Relaxed structures from a DFT study of N on O's site in amorphous InGaZnO4 of low density (4.75 g/cm³)

They can include metastable forms and reference structures, such as a clean host or a free molecule. Learned potentials proposed many of the starting structures, and made any amorphous part.

A periodic cell (Ga24In24NO95Zn24, charge -1), relaxed in HSE06:
168
Lattice="13.9141 0 0 0 13.9141 0 0 0 13.9141" pbc="T T T"
O 12.028 2.192 0.015
Zn 7.732 13.751 0.003
O 6.28 9.022 0.143
O 10.959 8.752 0.232
O 3.587 5.838 0.261
Zn 2.291 9.927 0.292
Zn 4.812 1.433 0.363
O 6.829 1.555 0.512
In 7.263 7.17 0.508
O 6.634 12.295 0.545
O 4.072 13.583 0.584
In 11.159 10.822 0.664
In 13.394 8.196 0.909
N 0.168 5.945 0.983
O 1.564 8.348 0.956
O 9.024 10.917 0.972
O 13.115 10.328 1.196
Zn 9.348 4.832 1.276
O 11.259 4.324 1.437
Zn 2.061 6.44 1.388
O 4.843 3.186 1.54
Ga 5.2 12.6 1.631
O 8.936 6.646 1.679
Zn 5.459 9.046 1.869
O 11.171 0.47 2.025
Zn 10.34 7.94 1.97
Zn 6.667 2.688 2.09
O 2.178 10.998 2.137
Zn 12.715 5.526 2.212
In 11.602 2.464 2.358
O 6.268 7.275 2.399
O 8.022 4.138 2.521
O 12.14 7.513 2.521
O 5.053 10.946 2.675
O 10.876 11.64 2.741
Ga 9.147 10.92 2.797
In 0.229 11.149 2.772
O 3.928 8.513 2.879
Zn 4.077 4.09 3.037
O 2.884 5.682 3.1
Zn 7.599 6.05 3.178
O 9.489 9.187 3.225
Ga 3.306 10.174 3.307
O 13.523 13.038 3.322
Ga 11.652 13.162 3.314
O 5.635 13.421 3.266
O 13.35 2.446 3.426
O 7.015 2.023 3.899
O 10.126 2.561 3.924
In 4.703 6.941 3.958
O 7.96 11.58 4.016
Ga 6.143 11.803 4.005
Ga 8.422 3.23 4.09
O 12.44 5.202 4.101
O 5.617 5.086 4.197
Zn 12.567 7.145 4.43
O 3.925 2.827 4.555
Ga 1.833 5.834 4.643
O 0.696 7.28 4.641
O 13.839 10.191 4.567
In 13.687 0.802 4.731
In 5.32 1.225 4.744
O 8.485 6.698 4.724
Ga 13.248 3.771 4.811
O 11.705 0.07 4.962
O 2.738 9.865 4.996
In 9.491 8.397 5.094
O 1.077 4.266 5.183
Ga 1.144 8.958 5.199
O 5.548 11.064 5.568
O 1.459 1.097 5.734
In 10.742 1.743 5.744
O 8.239 4.125 5.652
O 3.365 6.142 5.672
O 11.402 8.004 5.69
Zn 2.223 2.808 5.779
O 5.766 7.478 5.848
O 4.338 13.701 5.783
O 12.594 2.553 6.026
In 4.676 4.351 5.956
Zn 8.377 11.478 5.993
Zn 13.853 11.381 6.175
In 7.364 6.056 6.276
O 8.193 9.506 6.307
O 1.573 12.184 6.534
In 6.011 9.353 6.723
Zn 2.578 13.795 6.744
O 5.759 2.031 6.802
Ga 5.364 12.553 6.762
O 9.12 1.482 6.913
O 9.829 12.326 6.872
O 7.141 12.841 6.856
O 1.109 9.092 7.037
In 7.558 2.926 7.143
Zn 3.967 7.229 7.132
Zn 11.968 8.944 7.196
O 3.333 3.445 7.271
In 2.723 10.621 7.255
O 12.483 10.818 7.263
O 6.113 4.811 7.429
O 4.089 9.101 7.512
O 8.546 6.78 7.889
O 4.188 11.958 8.015
In 8.696 13.661 8.006
Ga 4.383 2.209 8.109
Zn 8.547 8.75 8.236
In 10.97 11.517 8.397
O 3.446 0.703 8.473
O 10.319 9.392 8.51
O 8.596 3.712 8.712
O 6.797 9.486 8.683
Ga 0.649 9.103 8.819
O 4.118 6.612 8.919
O 12.861 8.463 8.941
Ga 8.599 5.505 9.187
O 1.53 10.71 9.184
O 7.792 0.761 9.604
O 5.176 2.975 9.626
In 5.243 5.121 9.65
O 9.889 12.836 9.601
In 4.222 13.205 9.745
O 6.154 12.23 9.761
Zn 3.631 8.131 9.927
O 1.611 8.111 10.024
Ga 11.489 9.118 9.979
Ga 5.906 10.418 9.964
Zn 8.17 2.544 10.094
O 7.113 5.702 10.278
O 4.119 9.994 10.343
O 11.633 10.874 10.408
O 9.735 5.252 10.624
Ga 2.428 10.735 10.782
Ga 7.088 13.435 10.781
O 5.479 0.413 11.203
O 10.901 7.899 11.17
O 3.013 12.45 11.249
Ga 5.48 2.263 11.317
Zn 11.29 6.056 11.282
In 10.102 11.918 11.444
O 4.47 5.082 11.623
O 7.231 2.984 11.685
O 6.361 10.107 11.725
Ga 1.046 8.17 11.782
O 4.008 7.944 11.99
In 8.125 5.285 12.051
O 1.544 6.329 12.098
O 8.085 12.633 12.081
O 1.611 9.886 12.211
O 9.297 10.142 12.219
O 12.361 4.973 12.426
Ga 3.354 6.291 12.414
O 13.38 7.747 12.636
Ga 9.929 8.48 12.629
Ga 4.934 9.375 12.618
O 4.449 2.546 12.766
O 8.598 7.24 12.801
Zn 3.733 12.481 12.993
Ga 13.888 5.937 13.084
O 11.251 12.394 13.17
Zn 8.216 2.477 13.322
O 9.499 4.036 13.329
In 7.59 10.781 13.305
O 9.241 0.875 13.367
Ga 11.385 3.834 13.511
O 4 10.64 13.594
In 4.941 4.366 13.655
O 6.823 5.254 13.7
In 11.107 0.376 13.876
